Relaxed point defects in Ta3Zn2N (P4132)

Each is one defect in a periodic cell, named by the atoms that it adds and removes. Nearby atoms may have rearranged, and its site needn't be the most stable one. Unless it was free, the lattice is the bulk crystal's, which may come from another functional.

One Zn vacancy (N8Ta24Zn15), relaxed in r2SCAN:
47
Lattice="-6.9492 -6.9492 0 0 6.9492 6.9492 -6.9492 0 -6.9492" pbc="T T T"
Ta -10.13 -2.61 -4.917
N -11.3 -4.351 -4.351
Ta -8.395 -0.306 -4.333
Zn -7.434 -2.971 -3.977
Ta -6.094 1.445 -3.784
Ta -9.559 -4.917 -3.181
Zn -10.927 -0.485 -2.971
Zn -3.983 -0.508 -2.985
Ta -11.866 -3.181 -2.61
N -7.824 0.865 -2.598
Zn -9.185 -2.236 -2.236
Ta -6.651 -0.865 -2.04
Ta -7.256 -4.333 -1.446
Ta -7.242 2.606 -1.445
Zn -4.716 1.239 -1.243
N -6.084 -2.598 -0.875
Ta -8.989 0.298 -0.865
Ta -2.039 0.289 -0.878
N -6.079 4.358 -0.858
Zn -9.92 -3.977 -0.485
Zn -9.934 2.966 -0.508
Ta -11.282 -1.446 -0.306
Ta -4.343 -1.445 -0.293
Ta -7.814 -2.04 0.298
Ta -7.827 4.911 0.289
Zn -6.448 0.501 0.501
Ta -5.504 -3.784 0.856
N -9.548 -0.875 0.865
N -2.591 -0.858 0.87
Ta -5.509 3.19 0.869
Zn -8.192 2.233 1.239
Zn -1.16 2.159 1.204
Ta -10.733 0.856 1.445
Ta -3.76 0.869 1.44
Ta -3.183 4.35 2.033
Zn -5.71 -1.243 2.233
Zn -5.745 5.789 2.159
Ta -8.394 -0.293 2.606
N -4.34 2.609 2.609
Zn -7.458 -2.985 2.966
Ta -6.08 1.44 3.19
Ta -2.599 2.033 3.766
Ta -4.916 3.766 4.35
N -7.807 0.87 4.358
Zn -2.239 4.71 4.71
Ta -6.66 -0.878 4.911
Zn -4.79 1.204 5.789
